Relaxed structures from a DFT study of these cases:
- TiCl4 adsorbed on a full inhibitor layer of acetic acid (bound by AcOH → C2H3O2* + ½ H2; 5.6 per nm²) on bare TiN(100)
- the reaction [C2H3O2]* + TiCl4 → Cl* + [C2H3O2]TiCl3* at a full inhibitor layer of acetic acid (bound by AcOH → C2H3O2* + ½ H2; 5.6 per nm²) on bare TiN(100)
- TiCl4 adsorbed on a full inhibitor layer of acetic acid (bound by AcOH → C2H3O2* + ½ H2; 5.6 per nm²), less one molecule per cell, on bare TiN(100)
- the reaction TiCl4 → TiCl3* + Cl* at a full inhibitor layer of acetic acid (bound by AcOH → C2H3O2* + ½ H2; 5.6 per nm²), less one molecule per cell, on bare TiN(100)

They can include metastable forms and reference structures, such as a clean host or a free molecule. Learned potentials proposed many of the starting structures, and made any amorphous part.

A slab (C20Cl4H30N80O20Ti81), relaxed in r2SCAN+rVV10 with the first 80 atoms held:
235
Lattice="13.3585 0 0 0 13.3585 0 0 0 30" pbc="T T F"
N 0 0 6
N 6.679 0 6
Ti 4.676 0.668 6
Ti 11.355 0.668 6
N 2.672 1.336 6
N 9.351 1.336 6
Ti 0.668 2.004 6
Ti 7.347 2.004 6
N 5.343 2.672 6
N 12.023 2.672 6
Ti 3.34 3.34 6
Ti 10.019 3.34 6
N 1.336 4.008 6
N 8.015 4.008 6
Ti 6.011 4.676 6
Ti 12.691 4.676 6
N 4.008 5.343 6
N 10.687 5.343 6
Ti 2.004 6.011 6
Ti 8.683 6.011 6
N 0 6.679 6
N 6.679 6.679 6
Ti 4.676 7.347 6
Ti 11.355 7.347 6
N 2.672 8.015 6
N 9.351 8.015 6
Ti 0.668 8.683 6
Ti 7.347 8.683 6
N 5.343 9.351 6
N 12.023 9.351 6
Ti 3.34 10.019 6
Ti 10.019 10.019 6
N 1.336 10.687 6
N 8.015 10.687 6
Ti 6.011 11.355 6
Ti 12.691 11.355 6
N 4.008 12.023 6
N 10.687 12.023 6
Ti 2.004 12.691 6
Ti 8.683 12.691 6
Ti 0 0 8.112
Ti 6.679 0 8.112
N 4.676 0.668 8.112
N 11.355 0.668 8.112
Ti 2.672 1.336 8.112
Ti 9.351 1.336 8.112
N 0.668 2.004 8.112
N 7.347 2.004 8.112
Ti 5.343 2.672 8.112
Ti 12.023 2.672 8.112
N 3.34 3.34 8.112
N 10.019 3.34 8.112
Ti 1.336 4.008 8.112
Ti 8.015 4.008 8.112
N 6.011 4.676 8.112
N 12.691 4.676 8.112
Ti 4.008 5.343 8.112
Ti 10.687 5.343 8.112
N 2.004 6.011 8.112
N 8.683 6.011 8.112
Ti 0 6.679 8.112
Ti 6.679 6.679 8.112
N 4.676 7.347 8.112
N 11.355 7.347 8.112
Ti 2.672 8.015 8.112
Ti 9.351 8.015 8.112
N 0.668 8.683 8.112
N 7.347 8.683 8.112
Ti 5.343 9.351 8.112
Ti 12.023 9.351 8.112
N 3.34 10.019 8.112
N 10.019 10.019 8.112
Ti 1.336 10.687 8.112
Ti 8.015 10.687 8.112
N 6.011 11.355 8.112
N 12.691 11.355 8.112
Ti 4.008 12.023 8.112
Ti 10.687 12.023 8.112
N 2.004 12.691 8.112
N 8.683 12.691 8.112
N 0.003 0.002 10.243
Ti 4.686 0.666 10.236
Ti 11.353 0.665 10.22
Ti 0.664 2.009 10.221
Ti 7.351 1.985 10.225
Ti 3.343 3.34 10.226
Ti 10.021 3.342 10.222
Ti 6.012 4.673 10.209
Ti 12.692 4.676 10.237
Ti 2.002 6.01 10.227
Ti 8.682 6.007 10.217
N 6.674 6.678 10.249
Ti 11.363 7.342 10.222
Ti 4.664 7.36 10.225
Ti 0.668 8.689 10.23
Ti 7.343 8.677 10.219
Ti 3.34 10.025 10.244
Ti 10.013 10.009 10.216
Ti 6.005 11.37 10.24
Ti 12.692 11.354 10.209
Ti 2.021 12.701 10.234
Ti 8.675 12.689 10.223
N 2.676 1.341 10.262
N 9.355 1.333 10.259
N 5.347 2.669 10.257
N 12.021 2.673 10.258
N 1.337 4.008 10.259
N 8.015 4.001 10.252
N 4.007 5.348 10.252
N 10.689 5.343 10.257
N 0.003 6.68 10.259
N 2.667 8.021 10.261
N 9.351 8.007 10.252
N 12.02 9.35 10.252
N 5.343 9.358 10.262
N 1.339 10.694 10.258
N 8.011 10.684 10.251
N 4.009 12.025 10.269
N 10.682 12.019 10.251
N 6.68 13.356 10.268
N 6.013 4.68 12.232
N 12.68 11.358 12.233
Ti 0 0.008 12.34
N 11.364 0.637 12.282
N 4.679 0.688 12.334
N 0.644 1.996 12.283
N 7.368 1.981 12.27
N 3.373 3.356 12.295
N 10.008 3.362 12.288
N 2.016 5.99 12.291
N 8.652 5.991 12.287
N 4.659 7.38 12.289
N 11.376 7.358 12.289
N 7.357 8.641 12.27
N 0.651 8.718 12.299
N 9.993 9.993 12.272
N 6.015 11.367 12.291
N 2.016 12.718 12.294
N 8.701 12.675 12.316
Ti 9.369 1.323 12.378
Ti 2.68 1.354 12.382
Ti 5.354 2.678 12.375
Ti 12.017 2.676 12.376
Ti 1.336 4.004 12.377
Ti 8.017 4.007 12.362
N 12.691 4.676 12.362
Ti 10.689 5.346 12.371
Ti 4.009 5.352 12.357
Ti 0.006 6.68 12.374
Ti 6.667 6.668 12.356
Ti 2.659 8.036 12.376
Ti 9.342 7.987 12.361
Ti 5.353 9.354 12.37
Ti 12.015 9.353 12.359
N 3.332 10.02 12.367
Ti 1.318 10.711 12.361
Ti 8.022 10.673 12.353
Ti 3.996 12.028 12.391
Ti 10.691 12.006 12.362
Ti 6.693 13.355 12.478
O 9.722 1.484 14.361
O 2.489 1.675 14.385
O 11.728 2.488 14.382
O 5.676 2.9 14.363
O 1.504 3.693 14.371
O 7.722 3.818 14.359
O 4.308 5.559 14.369
O 10.506 5.657 14.371
O 6.329 6.538 14.375
O 0.313 6.852 14.381
O 9.478 7.656 14.39
O 2.325 7.851 14.395
O 5.779 9.468 14.381
O 11.778 9.633 14.373
O 7.83 10.373 14.351
O 1.047 11.073 14.38
O 10.786 11.645 14.369
O 0.101 13.106 14.354
O 3.947 12.043 14.462
Cl 6.821 13.345 14.768
C 6.72 3.309 14.948
C 5.278 6.126 14.949
C 6.843 9.865 14.949
C 11.15 10.577 14.939
C 10.731 1.96 14.957
C 1.988 2.683 14.963
C 9.999 6.653 14.962
C 1.315 7.348 14.97
C 0.563 12.094 14.951
H 4.073 9.591 15.639
C 3.93 11.686 15.64
H 2.446 10.192 15.674
C 3.438 10.354 16.089
C 6.793 3.165 16.434
C 5.159 6.364 16.425
C 6.963 9.686 16.431
H 9.914 9.724 16.386
C 10.78 10.391 16.378
C 10.721 1.897 16.453
C 1.987 2.708 16.458
C 10.063 6.647 16.461
C 1.282 7.343 16.47
C 0.549 12.129 16.453
H 7.258 2.195 16.635
H 4.746 7.368 16.556
H 7.464 8.729 16.599
O 4.347 12.508 16.576
H 11.049 7.023 16.749
H 10.398 0.905 16.77
H 9.976 2.607 16.821
H 1.095 3.212 16.825
H 2.861 3.279 16.784
H 9.972 5.63 16.836
H 1.072 6.331 16.818
H 0.458 7.98 16.799
H 10.497 11.334 16.839
H 1.457 12.638 16.791
H 13.054 12.707 16.804
H 2.075 1.706 16.868
H 11.696 2.147 16.863
H 5.799 3.154 16.877
H 7.414 3.946 16.87
H 4.478 5.649 16.882
H 6.136 6.338 16.904
H 9.304 7.295 16.893
H 2.216 7.705 16.891
H 5.99 9.645 16.917
H 11.584 9.903 16.927
H 7.572 10.481 16.858
H 0.544 11.127 16.874
H 3.435 10.273 17.174
Ti 5.101 12.949 18.192
Cl 7.311 13.07 18.261
Cl 4.261 1.501 18.934
Cl 4.476 11.306 19.54

A slab (C20Cl4H30N80O20Ti81, net moment 0.7 μB), relaxed in r2SCAN+rVV10 with the first 80 atoms held:
235
Lattice="13.3585 0 0 0 13.3585 0 0 0 30" pbc="T T F"
N 0 0 6
N 6.679 0 6
Ti 4.676 0.668 6
Ti 11.355 0.668 6
N 2.672 1.336 6
N 9.351 1.336 6
Ti 0.668 2.004 6
Ti 7.347 2.004 6
N 5.343 2.672 6
N 12.023 2.672 6
Ti 3.34 3.34 6
Ti 10.019 3.34 6
N 1.336 4.008 6
N 8.015 4.008 6
Ti 6.011 4.676 6
Ti 12.691 4.676 6
N 4.008 5.343 6
N 10.687 5.343 6
Ti 2.004 6.011 6
Ti 8.683 6.011 6
N 0 6.679 6
N 6.679 6.679 6
Ti 4.676 7.347 6
Ti 11.355 7.347 6
N 2.672 8.015 6
N 9.351 8.015 6
Ti 0.668 8.683 6
Ti 7.347 8.683 6
N 5.343 9.351 6
N 12.023 9.351 6
Ti 3.34 10.019 6
Ti 10.019 10.019 6
N 1.336 10.687 6
N 8.015 10.687 6
Ti 6.011 11.355 6
Ti 12.691 11.355 6
N 4.008 12.023 6
N 10.687 12.023 6
Ti 2.004 12.691 6
Ti 8.683 12.691 6
Ti 0 0 8.112
Ti 6.679 0 8.112
N 4.676 0.668 8.112
N 11.355 0.668 8.112
Ti 2.672 1.336 8.112
Ti 9.351 1.336 8.112
N 0.668 2.004 8.112
N 7.347 2.004 8.112
Ti 5.343 2.672 8.112
Ti 12.023 2.672 8.112
N 3.34 3.34 8.112
N 10.019 3.34 8.112
Ti 1.336 4.008 8.112
Ti 8.015 4.008 8.112
N 6.011 4.676 8.112
N 12.691 4.676 8.112
Ti 4.008 5.343 8.112
Ti 10.687 5.343 8.112
N 2.004 6.011 8.112
N 8.683 6.011 8.112
Ti 0 6.679 8.112
Ti 6.679 6.679 8.112
N 4.676 7.347 8.112
N 11.355 7.347 8.112
Ti 2.672 8.015 8.112
Ti 9.351 8.015 8.112
N 0.668 8.683 8.112
N 7.347 8.683 8.112
Ti 5.343 9.351 8.112
Ti 12.023 9.351 8.112
N 3.34 10.019 8.112
N 10.019 10.019 8.112
Ti 1.336 10.687 8.112
Ti 8.015 10.687 8.112
N 6.011 11.355 8.112
N 12.691 11.355 8.112
Ti 4.008 12.023 8.112
Ti 10.687 12.023 8.112
N 2.004 12.691 8.112
N 8.683 12.691 8.112
N 0.004 0.002 10.244
Ti 4.685 0.665 10.233
Ti 11.352 0.666 10.218
Ti 0.664 2.01 10.221
Ti 7.35 1.986 10.224
Ti 3.343 3.339 10.225
Ti 10.021 3.342 10.222
Ti 6.012 4.674 10.208
Ti 12.692 4.676 10.236
Ti 2.001 6.01 10.226
Ti 8.682 6.007 10.217
N 6.674 6.678 10.249
Ti 11.362 7.342 10.221
Ti 4.665 7.359 10.224
Ti 0.668 8.688 10.229
Ti 7.343 8.677 10.218
Ti 3.34 10.025 10.241
Ti 10.013 10.01 10.215
Ti 6.004 11.369 10.238
Ti 12.692 11.354 10.208
Ti 2.02 12.7 10.23
Ti 8.675 12.689 10.222
N 2.676 1.341 10.262
N 9.355 1.334 10.258
N 5.347 2.669 10.258
N 12.021 2.673 10.259
N 1.337 4.008 10.26
N 8.015 4 10.252
N 4.007 5.348 10.253
N 10.689 5.343 10.257
N 0.003 6.68 10.26
N 2.667 8.021 10.262
N 9.351 8.007 10.252
N 12.02 9.35 10.252
N 5.343 9.358 10.263
N 1.339 10.694 10.259
N 8.011 10.684 10.252
N 4.008 12.025 10.275
N 10.682 12.019 10.251
N 6.68 13.356 10.267
N 6.013 4.68 12.231
N 12.679 11.358 12.232
Ti 13.356 0.01 12.342
N 11.365 0.637 12.283
N 4.68 0.688 12.331
N 0.643 1.996 12.283
N 7.368 1.982 12.268
N 3.373 3.356 12.295
N 10.008 3.362 12.287
N 2.016 5.99 12.29
N 8.652 5.991 12.288
N 4.659 7.38 12.288
N 11.376 7.358 12.288
N 7.357 8.641 12.269
N 0.65 8.719 12.3
N 9.992 9.993 12.271
N 6.013 11.368 12.287
N 2.017 12.717 12.291
N 8.7 12.675 12.314
Ti 9.368 1.322 12.378
Ti 2.681 1.353 12.385
Ti 5.355 2.679 12.379
Ti 12.016 2.676 12.38
Ti 1.336 4.003 12.381
Ti 8.017 4.007 12.366
N 12.691 4.676 12.364
Ti 10.688 5.348 12.375
Ti 4.01 5.351 12.361
Ti 0.006 6.68 12.378
Ti 6.667 6.668 12.359
Ti 2.659 8.035 12.378
Ti 9.341 7.987 12.363
Ti 5.353 9.354 12.373
Ti 12.014 9.353 12.363
N 3.332 10.018 12.363
Ti 1.317 10.712 12.365
Ti 8.024 10.672 12.356
Ti 3.996 12.027 12.413
Ti 10.691 12.007 12.365
Ti 6.692 13.355 12.484
O 7.825 10.38 14.347
O 9.715 1.486 14.357
O 2.493 1.674 14.379
O 11.718 2.494 14.381
O 5.68 2.898 14.361
O 1.508 3.691 14.372
O 7.723 3.816 14.358
O 4.309 5.56 14.369
O 10.504 5.66 14.373
O 6.33 6.538 14.373
O 0.314 6.854 14.381
O 9.478 7.659 14.386
O 2.326 7.851 14.392
O 5.779 9.47 14.376
O 11.775 9.634 14.375
O 1.043 11.074 14.376
O 10.787 11.647 14.365
O 3.938 12.039 14.446
O 0.104 13.108 14.35
Cl 6.823 13.346 14.76
C 5.277 6.132 14.95
C 6.836 9.878 14.949
C 11.149 10.58 14.941
C 0.562 12.095 14.95
C 10.713 1.98 14.957
C 1.995 2.681 14.964
C 6.722 3.306 14.95
C 9.997 6.657 14.963
C 1.316 7.351 14.971
H 4.058 9.605 15.62
C 3.932 11.704 15.643
H 2.438 10.216 15.7
C 3.441 10.369 16.092
C 6.795 3.162 16.434
C 5.156 6.38 16.423
C 6.945 9.731 16.435
H 9.88 9.778 16.386
C 10.777 10.403 16.379
C 10.676 1.979 16.453
C 2.006 2.704 16.457
C 10.058 6.658 16.46
C 1.283 7.352 16.47
H 4.743 7.385 16.545
C 0.547 12.13 16.45
H 7.3 2.212 16.639
H 7.485 8.8 16.628
O 4.338 12.532 16.552
H 10.16 1.09 16.813
H 10.093 2.847 16.771
H 1.117 3.209 16.832
H 2.883 3.272 16.779
H 9.992 5.641 16.841
H 1.083 6.34 16.823
H 11.031 7.062 16.75
H 0.452 7.982 16.795
H 10.536 11.355 16.845
H 1.462 12.626 16.79
H 13.06 12.718 16.801
H 2.099 1.702 16.866
H 11.678 2.061 16.867
H 5.803 3.111 16.876
H 7.386 3.965 16.872
H 4.474 5.669 16.884
H 6.132 6.358 16.903
H 9.281 7.287 16.887
H 2.212 7.726 16.889
H 5.97 9.661 16.911
H 11.559 9.876 16.923
H 7.516 10.559 16.852
H 0.53 11.127 16.871
H 3.463 10.282 17.175
Ti 5.133 12.968 18.195
Cl 7.364 13.132 18.264
Cl 4.286 1.538 18.948
Cl 4.517 11.252 19.488

A slab (C18Cl4H27N80O18Ti81), relaxed in r2SCAN+rVV10 with the first 80 atoms held:
228
Lattice="13.3585 0 0 0 13.3585 0 0 0 25" pbc="T T F"
N 0 0 6
N 6.679 0 6
Ti 4.676 0.668 6
Ti 11.355 0.668 6
N 2.672 1.336 6
N 9.351 1.336 6
Ti 0.668 2.004 6
Ti 7.347 2.004 6
N 5.343 2.672 6
N 12.023 2.672 6
Ti 3.34 3.34 6
Ti 10.019 3.34 6
N 1.336 4.008 6
N 8.015 4.008 6
Ti 6.011 4.676 6
Ti 12.691 4.676 6
N 4.008 5.343 6
N 10.687 5.343 6
Ti 2.004 6.011 6
Ti 8.683 6.011 6
N 0 6.679 6
N 6.679 6.679 6
Ti 4.676 7.347 6
Ti 11.355 7.347 6
N 2.672 8.015 6
N 9.351 8.015 6
Ti 0.668 8.683 6
Ti 7.347 8.683 6
N 5.343 9.351 6
N 12.023 9.351 6
Ti 3.34 10.019 6
Ti 10.019 10.019 6
N 1.336 10.687 6
N 8.015 10.687 6
Ti 6.011 11.355 6
Ti 12.691 11.355 6
N 4.008 12.023 6
N 10.687 12.023 6
Ti 2.004 12.691 6
Ti 8.683 12.691 6
Ti 0 0 8.112
Ti 6.679 0 8.112
N 4.676 0.668 8.112
N 11.355 0.668 8.112
Ti 2.672 1.336 8.112
Ti 9.351 1.336 8.112
N 0.668 2.004 8.112
N 7.347 2.004 8.112
Ti 5.343 2.672 8.112
Ti 12.023 2.672 8.112
N 3.34 3.34 8.112
N 10.019 3.34 8.112
Ti 1.336 4.008 8.112
Ti 8.015 4.008 8.112
N 6.011 4.676 8.112
N 12.691 4.676 8.112
Ti 4.008 5.343 8.112
Ti 10.687 5.343 8.112
N 2.004 6.011 8.112
N 8.683 6.011 8.112
Ti 0 6.679 8.112
Ti 6.679 6.679 8.112
N 4.676 7.347 8.112
N 11.355 7.347 8.112
Ti 2.672 8.015 8.112
Ti 9.351 8.015 8.112
N 0.668 8.683 8.112
N 7.347 8.683 8.112
Ti 5.343 9.351 8.112
Ti 12.023 9.351 8.112
N 3.34 10.019 8.112
N 10.019 10.019 8.112
Ti 1.336 10.687 8.112
Ti 8.015 10.687 8.112
N 6.011 11.355 8.112
N 12.691 11.355 8.112
Ti 4.008 12.023 8.112
Ti 10.687 12.023 8.112
N 2.004 12.691 8.112
N 8.683 12.691 8.112
Ti 4.674 0.671 10.217
Ti 0.664 2.006 10.234
Ti 7.356 1.996 10.224
N 5.347 2.671 10.242
Ti 3.341 3.348 10.214
Ti 6.017 4.676 10.21
Ti 12.69 4.678 10.249
Ti 2 6.013 10.225
Ti 8.684 5.998 10.226
Ti 11.36 7.339 10.226
Ti 4.665 7.358 10.221
Ti 0.668 8.69 10.224
Ti 7.347 8.675 10.221
Ti 3.341 10.024 10.231
Ti 10.015 10.014 10.22
Ti 6.011 11.353 10.215
Ti 12.689 11.362 10.22
Ti 2.005 12.7 10.222
Ti 8.683 12.682 10.237
N 0 0.004 10.262
Ti 11.357 0.663 10.253
N 2.671 1.344 10.252
N 9.356 1.331 10.257
N 12.02 2.672 10.258
Ti 10.02 3.34 10.252
N 1.335 4.009 10.26
N 8.018 3.999 10.259
N 4.009 5.35 10.25
N 10.688 5.34 10.268
N 0.002 6.681 10.26
N 6.676 6.679 10.251
N 2.667 8.021 10.258
N 9.352 8.006 10.253
N 5.342 9.352 10.255
N 12.021 9.351 10.253
N 1.338 10.693 10.254
N 8.013 10.681 10.252
N 4.007 12.025 10.252
N 10.685 12.02 10.262
N 6.68 13.356 10.252
N 6.009 4.676 12.236
N 6.009 11.353 12.243
N 12.691 11.358 12.247
N 4.667 0.701 12.278
Ti 9.353 1.31 12.312
N 0.66 1.996 12.299
N 7.352 1.974 12.285
Ti 5.354 2.672 12.345
Ti 12.018 2.675 12.318
N 3.375 3.359 12.273
N 2.02 5.993 12.289
N 8.651 5.99 12.295
N 4.658 7.38 12.283
N 11.378 7.359 12.291
N 7.354 8.645 12.281
N 0.657 8.72 12.289
N 9.989 9.993 12.281
N 2.036 12.716 12.282
N 8.674 12.666 12.347
N 11.359 0.654 12.377
Ti 2.677 1.36 12.364
N 10.01 3.337 12.371
Ti 1.354 4.01 12.374
Ti 8.011 3.989 12.379
N 12.7 4.688 12.361
Ti 4.016 5.35 12.354
Ti 10.678 5.348 12.395
Ti 0.007 6.675 12.38
Ti 6.672 6.668 12.355
Ti 2.663 8.034 12.375
Ti 9.342 8 12.363
Ti 5.341 9.357 12.364
Ti 12.026 9.353 12.359
N 3.342 10.029 12.357
Ti 1.342 10.701 12.365
Ti 8.014 10.676 12.363
Ti 4.007 12.038 12.362
Ti 10.689 12.009 12.385
Ti 6.671 13.348 12.36
Ti 13.357 13.356 12.385
O 2.597 1.702 14.39
O 5.628 2.828 14.354
O 1.644 3.736 14.371
O 7.626 3.852 14.393
O 4.31 5.568 14.37
O 10.485 5.707 14.394
O 6.316 6.578 14.379
O 0.315 6.886 14.381
O 9.463 7.707 14.376
O 2.325 7.889 14.385
O 5.696 9.494 14.384
O 11.836 9.623 14.364
O 7.724 10.46 14.371
O 1.239 11.03 14.363
O 10.811 11.618 14.385
O 4.282 12.25 14.38
O 0.255 13.045 14.394
O 6.306 13.22 14.363
Cl 12.183 2.867 14.944
C 5.247 6.2 14.941
C 11.211 10.559 14.947
C 5.265 12.807 14.949
Cl 9.135 1.037 14.979
C 2.163 2.745 14.961
C 6.607 3.358 14.956
C 9.961 6.702 14.97
C 1.297 7.428 14.964
C 6.742 9.915 14.954
C 0.872 12.091 14.95
Ti 10.702 1.912 16.327
C 5.047 6.564 16.381
H 4.495 7.508 16.386
C 6.853 9.738 16.44
H 9.853 9.998 16.423
C 10.878 10.376 16.394
C 1.191 12.194 16.41
C 5.178 13.019 16.431
C 2.227 2.813 16.457
C 6.547 3.376 16.453
C 9.882 6.674 16.464
C 1.251 7.531 16.459
H 4.559 0.547 16.59
H 7.439 8.831 16.613
H 2.158 11.729 16.593
H 8.972 6.132 16.735
H 1.178 13.23 16.736
H 1.242 2.542 16.848
H 7.032 2.468 16.819
H 5.511 3.376 16.788
H 2.438 3.833 16.773
H 0.252 7.317 16.829
H 1.578 8.525 16.763
H 2.964 2.118 16.853
H 7.098 4.223 16.855
H 4.446 5.812 16.889
H 10.722 6.124 16.881
H 5.998 6.713 16.887
H 1.953 6.806 16.878
H 9.825 7.682 16.867
H 5.874 9.612 16.895
H 11.538 9.645 16.857
H 7.389 10.577 16.883
H 10.901 11.327 16.92
H 4.687 12.175 16.913
H 6.164 13.197 16.856
H 0.433 11.648 16.977
Cl 11.706 0.402 17.606
Cl 9.827 3.399 17.717

A slab (C18Cl4H27N80O18Ti81), relaxed in r2SCAN+rVV10 with the first 80 atoms held:
228
Lattice="13.3585 0 0 0 13.3585 0 0 0 25" pbc="T T F"
N 0 0 6
N 6.679 0 6
Ti 4.676 0.668 6
Ti 11.355 0.668 6
N 2.672 1.336 6
N 9.351 1.336 6
Ti 0.668 2.004 6
Ti 7.347 2.004 6
N 5.343 2.672 6
N 12.023 2.672 6
Ti 3.34 3.34 6
Ti 10.019 3.34 6
N 1.336 4.008 6
N 8.015 4.008 6
Ti 6.011 4.676 6
Ti 12.691 4.676 6
N 4.008 5.343 6
N 10.687 5.343 6
Ti 2.004 6.011 6
Ti 8.683 6.011 6
N 0 6.679 6
N 6.679 6.679 6
Ti 4.676 7.347 6
Ti 11.355 7.347 6
N 2.672 8.015 6
N 9.351 8.015 6
Ti 0.668 8.683 6
Ti 7.347 8.683 6
N 5.343 9.351 6
N 12.023 9.351 6
Ti 3.34 10.019 6
Ti 10.019 10.019 6
N 1.336 10.687 6
N 8.015 10.687 6
Ti 6.011 11.355 6
Ti 12.691 11.355 6
N 4.008 12.023 6
N 10.687 12.023 6
Ti 2.004 12.691 6
Ti 8.683 12.691 6
Ti 0 0 8.112
Ti 6.679 0 8.112
N 4.676 0.668 8.112
N 11.355 0.668 8.112
Ti 2.672 1.336 8.112
Ti 9.351 1.336 8.112
N 0.668 2.004 8.112
N 7.347 2.004 8.112
Ti 5.343 2.672 8.112
Ti 12.023 2.672 8.112
N 3.34 3.34 8.112
N 10.019 3.34 8.112
Ti 1.336 4.008 8.112
Ti 8.015 4.008 8.112
N 6.011 4.676 8.112
N 12.691 4.676 8.112
Ti 4.008 5.343 8.112
Ti 10.687 5.343 8.112
N 2.004 6.011 8.112
N 8.683 6.011 8.112
Ti 0 6.679 8.112
Ti 6.679 6.679 8.112
N 4.676 7.347 8.112
N 11.355 7.347 8.112
Ti 2.672 8.015 8.112
Ti 9.351 8.015 8.112
N 0.668 8.683 8.112
N 7.347 8.683 8.112
Ti 5.343 9.351 8.112
Ti 12.023 9.351 8.112
N 3.34 10.019 8.112
N 10.019 10.019 8.112
Ti 1.336 10.687 8.112
Ti 8.015 10.687 8.112
N 6.011 11.355 8.112
N 12.691 11.355 8.112
Ti 4.008 12.023 8.112
Ti 10.687 12.023 8.112
N 2.004 12.691 8.112
N 8.683 12.691 8.112
Ti 4.674 0.671 10.216
Ti 0.664 2.006 10.233
Ti 7.354 1.997 10.223
N 5.347 2.672 10.242
Ti 3.341 3.347 10.213
Ti 6.017 4.676 10.209
Ti 12.691 4.678 10.248
N 4.008 5.35 10.25
Ti 2 6.014 10.224
Ti 8.684 5.999 10.226
Ti 11.359 7.34 10.226
Ti 4.666 7.358 10.221
Ti 0.667 8.691 10.224
Ti 7.347 8.674 10.222
Ti 3.341 10.023 10.231
Ti 10.015 10.013 10.22
Ti 6.011 11.352 10.214
Ti 12.689 11.361 10.219
Ti 2.005 12.699 10.221
Ti 8.683 12.681 10.236
N 0.001 0.003 10.262
Ti 11.357 0.663 10.251
N 2.672 1.343 10.251
N 9.356 1.331 10.256
N 12.02 2.672 10.257
Ti 10.02 3.341 10.252
N 1.335 4.009 10.26
N 8.017 4 10.26
N 10.688 5.341 10.267
N 0.002 6.682 10.261
N 6.676 6.678 10.252
N 2.667 8.021 10.259
N 9.351 8.006 10.256
N 5.343 9.352 10.256
N 12.021 9.351 10.255
N 1.338 10.693 10.255
N 8.014 10.681 10.252
N 4.007 12.025 10.253
N 10.685 12.019 10.26
N 6.68 13.356 10.252
N 6.008 4.676 12.236
N 6.009 11.353 12.242
N 12.691 11.358 12.247
N 4.667 0.701 12.277
Ti 9.353 1.312 12.311
N 0.66 1.996 12.297
N 7.352 1.974 12.283
Ti 5.353 2.672 12.345
Ti 12.019 2.674 12.316
N 3.374 3.359 12.272
N 2.019 5.994 12.29
N 8.652 5.989 12.299
N 4.657 7.379 12.283
N 11.378 7.361 12.287
N 7.355 8.645 12.284
N 0.656 8.72 12.29
N 9.991 9.993 12.281
N 2.035 12.716 12.281
N 8.674 12.667 12.345
N 11.358 0.655 12.374
Ti 2.676 1.359 12.363
N 10.01 3.338 12.372
Ti 1.354 4.01 12.375
Ti 8.008 3.99 12.381
N 12.701 4.686 12.358
Ti 4.016 5.349 12.354
Ti 10.677 5.343 12.391
Ti 0.006 6.677 12.38
Ti 6.671 6.668 12.36
Ti 2.663 8.031 12.375
Ti 9.341 7.996 12.371
Ti 5.342 9.359 12.369
Ti 12.022 9.357 12.365
N 3.343 10.029 12.358
Ti 1.34 10.701 12.366
Ti 8.015 10.676 12.362
Ti 4.008 12.038 12.362
Ti 10.688 12.011 12.379
Ti 6.671 13.348 12.36
Ti 13.356 13.356 12.386
O 2.594 1.695 14.387
O 5.622 2.828 14.353
O 1.641 3.729 14.373
O 7.62 3.851 14.39
O 4.306 5.565 14.367
O 10.542 5.714 14.386
O 6.308 6.579 14.379
O 0.309 6.889 14.382
O 9.51 7.708 14.385
O 2.322 7.888 14.39
O 5.7 9.5 14.388
O 11.837 9.64 14.378
O 7.729 10.465 14.368
O 1.244 11.035 14.369
O 10.811 11.635 14.376
O 4.283 12.257 14.381
O 0.251 13.046 14.39
O 6.31 13.218 14.361
Cl 12.184 2.842 14.948
C 5.238 6.203 14.939
C 0.892 12.105 14.946
C 5.269 12.808 14.949
Cl 9.13 1.051 14.98
C 2.153 2.734 14.962
C 6.599 3.365 14.955
C 10.115 6.754 14.964
C 1.288 7.442 14.965
C 6.749 9.922 14.955
C 11.225 10.591 14.953
Ti 10.664 1.964 16.34
H 2.17 12.963 16.349
C 5.033 6.582 16.374
C 10.397 6.894 16.426
C 1.178 7.62 16.449
H 4.62 7.594 16.363
C 6.861 9.745 16.441
C 10.929 10.445 16.413
C 1.305 12.293 16.371
C 5.198 13.022 16.432
C 2.197 2.776 16.46
C 6.526 3.406 16.451
H 11.315 7.483 16.508
H 10.03 9.827 16.485
H 4.778 0.661 16.59
H 0.584 8.523 16.619
H 7.327 8.77 16.611
H 3.044 2.208 16.838
H 1.279 2.311 16.833
H 6.952 2.474 16.832
H 5.488 3.468 16.773
H 2.225 3.806 16.809
H 7.119 4.225 16.847
H 1.602 11.347 16.818
H 4.319 5.917 16.855
H 10.56 5.923 16.883
H 5.978 6.603 16.913
H 0.651 6.778 16.895
H 9.599 7.439 16.928
H 2.156 7.76 16.902
H 5.879 9.741 16.91
H 11.737 9.926 16.926
H 7.501 10.512 16.87
H 10.733 11.412 16.867
H 4.544 12.29 16.902
H 0.517 12.779 16.942
H 6.195 13.004 16.868
Cl 11.595 0.474 17.699
Cl 9.787 3.508 17.669
